Relaxed surfaces of HfOs2Al2 (I4/mmm)

Miller indices refer to the conventional cell with roughly a = 3.2 Å, c = 14.8 Å. A slab's termination, or an adsorbate's site, needn't be the most stable one. Unless it was free, the lattice is the bulk crystal's, which may come from another functional.

A (001) slab (2 Al, 1 Hf and 2 Os atoms), relaxed in r2SCAN:
5
Lattice="3.2047 0 0 0 3.2047 0 0 0 20.9049" pbc="T T F"
Al 0 0 7.546
Os 1.602 1.602 8.771
Hf 0 0 10.452
Os 1.602 1.602 12.134
Al 0 0 13.359

A (001) slab with H added as an adsorbate (8 Al, 1 H, 4 Hf and 8 Os atoms), relaxed in r2SCAN with the first 12 atoms held:
21
Lattice="6.4095 0 0 0 6.4095 0 0 0 20.9049" pbc="T T F"
Al 0 0 6.296
Al 3.205 0 6.296
Al 0 3.205 6.296
Al 3.205 3.205 6.296
Os 1.602 1.602 7.521
Os 4.807 1.602 7.521
Os 1.602 4.807 7.521
Os 4.807 4.807 7.521
Hf 0 0 9.202
Hf 3.205 0 9.202
Hf 0 3.205 9.202
Hf 3.205 3.205 9.202
Os 1.6 1.6 10.863
Os 4.809 1.6 10.862
Os 1.6 4.809 10.862
Os 4.809 4.809 10.862
Al 3.205 0 12.089
Al 0 3.205 12.089
Al 3.205 3.205 12.086
Al 0 0 12.34
H 6.408 6.408 13.936

A (001) slab with H added as an adsorbate (8 Al, 1 H, 4 Hf and 8 Os atoms), relaxed in r2SCAN with the first 12 atoms held:
21
Lattice="6.4095 0 0 0 6.4095 0 0 0 20.9049" pbc="T T F"
Al 0 0 6.296
Al 3.205 0 6.296
Al 0 3.205 6.296
Al 3.205 3.205 6.296
Os 1.602 1.602 7.521
Os 4.807 1.602 7.521
Os 1.602 4.807 7.521
Os 4.807 4.807 7.521
Hf 0 0 9.202
Hf 3.205 0 9.202
Hf 0 3.205 9.202
Hf 3.205 3.205 9.202
Os 4.807 4.807 10.833
Os 4.807 1.602 10.936
Os 1.602 4.807 10.936
Os 1.602 1.602 11.042
Al 3.271 3.271 12.126
Al 6.343 3.271 12.126
Al 3.271 6.343 12.126
Al 6.343 6.343 12.126
H 1.602 1.602 12.697
